Relaxed surfaces of Hf4TaN4H (I4/m)

Miller indices refer to the conventional cell with roughly a = 7.1 Å, c = 4.5 Å. A slab's termination, or an adsorbate's site, needn't be the most stable one. Unless it was free, the lattice is the bulk crystal's, which may come from another functional.

A (001) slab (5 H, 20 Hf, 20 N and 5 Ta atoms), relaxed in PBEsol:
50
Lattice="7.0225 0 0 0 7.0225 0 0 0 23.9898" pbc="T T F"
N 4.218 1.4 7.415
N 1.4 2.805 7.415
N 5.622 4.218 7.415
N 2.805 5.622 7.415
Hf 2.177 0.757 7.585
Hf 6.266 2.177 7.585
Ta 3.511 3.511 7.619
Hf 0.757 4.846 7.585
Hf 4.846 6.266 7.585
H 0 0 7.748
N 2.104 0.672 9.724
N 6.351 2.104 9.724
N 0.672 4.918 9.724
N 4.918 6.351 9.724
Ta 0 0 9.793
Hf 4.204 1.423 9.78
Hf 1.423 2.819 9.78
Hf 5.599 4.204 9.78
Hf 2.819 5.599 9.78
H 3.511 3.511 9.969
H 0 0 11.995
Hf 2.097 0.694 11.995
N 4.195 1.405 11.995
Hf 6.328 2.097 11.995
N 1.405 2.827 11.995
Ta 3.511 3.511 11.995
N 5.618 4.195 11.995
Hf 0.694 4.925 11.995
N 2.827 5.618 11.995
Hf 4.925 6.328 11.995
H 3.511 3.511 14.021
Ta 0 0 14.197
Hf 4.204 1.423 14.21
Hf 1.423 2.819 14.21
Hf 5.599 4.204 14.21
Hf 2.819 5.599 14.21
N 2.104 0.672 14.266
N 6.351 2.104 14.266
N 0.672 4.918 14.266
N 4.918 6.351 14.266
H 0 0 16.242
Hf 2.177 0.757 16.405
Hf 6.266 2.177 16.405
Ta 3.511 3.511 16.371
Hf 0.757 4.846 16.405
Hf 4.846 6.266 16.405
N 4.218 1.4 16.575
N 1.4 2.805 16.575
N 5.622 4.218 16.575
N 2.805 5.622 16.575

A (130) slab (5 H, 20 Hf, 20 N and 5 Ta atoms), relaxed in PBEsol:
50
Lattice="4.4949 0 0 2.2475 11.1036 0 0 0 23.8993" pbc="T T F"
N 4.495 2.219 7.376
N 2.247 4.465 7.403
N 4.495 6.698 7.442
N 4.495 11.063 7.405
Hf 4.495 0.058 7.589
Hf 2.247 2.2 7.559
Hf 4.495 4.432 7.58
Hf 2.247 6.657 7.589
H 2.247 8.902 7.594
Ta 4.495 8.895 7.697
N 0 -0.001 9.734
Hf 2.247 0.022 9.738
H 2.247 2.231 9.709
Ta 4.495 2.23 9.728
Hf 2.248 4.419 9.744
N 4.495 4.447 9.714
N 2.247 6.632 9.715
Hf 4.495 6.654 9.718
Hf 2.247 8.886 9.731
N 4.495 8.908 9.758
N 4.495 2.224 11.932
Hf 4.495 4.438 11.941
Ta 2.247 6.662 11.95
H 4.495 6.662 11.95
N 2.247 8.876 11.934
Hf 2.248 11.099 11.927
Hf 2.247 2.225 11.972
N 2.248 4.448 11.966
Hf 4.495 8.886 11.958
N 4.495 11.101 11.967
N 4.495 4.416 14.141
N 2.248 2.222 14.165
Hf 4.495 2.199 14.161
Hf 2.248 4.438 14.168
N 2.248 6.692 14.185
Hf 4.495 6.67 14.181
Hf 2.247 8.905 14.156
N 4.495 8.877 14.186
H 2.248 11.093 14.19
Ta 4.495 11.094 14.171
Ta 4.495 4.429 16.202
Hf 4.495 0.021 16.341
Hf 2.248 2.163 16.31
H 2.248 4.422 16.305
Hf 2.248 6.667 16.31
Hf 4.495 8.892 16.319
N 2.248 0.002 16.523
N 4.495 2.261 16.494
N 4.495 6.626 16.458
N 2.248 8.86 16.497

A (100) slab (3 H, 12 Hf, 12 N and 3 Ta atoms), relaxed in PBEsol:
30
Lattice="4.4949 0 0 0 7.0225 0 0 0 24.8307" pbc="T T F"
N 2.247 6.544 7.486
Hf 0 6.486 7.601
N 0 1.471 8.196
Hf 2.247 1.469 8.322
H 2.247 3.485 9.004
Ta 0 3.44 9.072
N 0 5.612 9.531
Hf 2.247 5.55 9.478
Hf 0 0.684 10.329
N 2.247 0.671 10.306
Hf 2.247 2.841 11.038
N 0 2.811 11.057
Hf 0 4.933 11.675
N 2.247 4.949 11.707
H 0 0 12.415
Ta 2.247 0 12.415
N 2.247 2.074 13.124
Hf 0 2.09 13.156
N 0 4.211 13.774
Hf 2.247 4.181 13.793
Hf 0 6.339 14.501
N 2.247 6.351 14.524
N 0 1.41 15.3
Hf 2.247 1.472 15.353
H 2.247 3.538 15.827
Ta 0 3.582 15.759
Hf 2.247 5.554 16.509
N 0 5.552 16.635
Hf 0 0.536 17.23
N 2.247 0.479 17.345

A (101) slab (6 H, 24 Hf, 24 N and 6 Ta atoms), relaxed in PBEsol:
60
Lattice="7.0225 0 0 0 8.3378 0 0 0 26.3574" pbc="T T F"
H 6.848 8.281 7.849
Hf 1.29 3.448 8.006
Hf 4.783 7.614 8.052
N 6.345 2.946 8.292
N 2.823 7.091 8.292
Hf 4.294 2.438 8.654
Hf 0.79 6.581 8.678
N 2.08 1.822 8.961
N 5.577 5.979 8.96
Ta 7 1.209 9.438
Ta 3.468 5.352 9.393
N 4.886 0.631 9.728
N 1.374 4.772 9.72
Hf 2.755 0.111 10.089
Hf 6.27 4.273 10.081
N 4.19 3.566 10.489
N 0.684 7.742 10.5
Hf 2.088 3.048 10.913
Hf 5.616 7.211 10.929
H 7.019 2.322 11.102
H 3.495 6.74 11.47
Hf 4.924 1.825 11.643
Hf 1.404 5.984 11.642
N 2.833 1.243 12.04
N 6.338 5.419 12.057
Hf 0.705 0.65 12.421
Hf 4.214 4.805 12.414
N 5.618 0.053 12.827
N 2.106 4.224 12.839
Ta 7.02 3.644 13.179
Ta 3.514 7.794 13.179
N 4.915 3.047 13.53
N 1.406 7.215 13.519
Hf 2.806 2.451 13.936
Hf 6.319 6.633 13.943
N 0.678 1.857 14.318
N 4.196 6.019 14.301
Hf 5.61 1.276 14.715
Hf 2.108 5.454 14.715
H 0.016 4.699 14.887
H 3.515 0.779 15.255
Hf 1.423 0.053 15.444
Hf 4.918 4.227 15.428
N 2.828 3.696 15.858
N 6.343 7.872 15.869
Hf 0.757 2.99 16.268
Hf 4.264 7.166 16.277
N 5.648 2.47 16.63
N 2.137 6.667 16.638
Ta 3.534 1.892 16.92
Ta 0.044 6.086 16.964
N 1.431 1.279 17.396
N 4.957 5.46 17.397
Hf 6.24 0.663 17.703
Hf 2.721 4.858 17.679
N 4.188 0.155 18.065
N 0.688 4.348 18.065
Hf 5.751 3.824 18.305
Hf 2.222 7.991 18.351
H 3.686 3.157 18.509
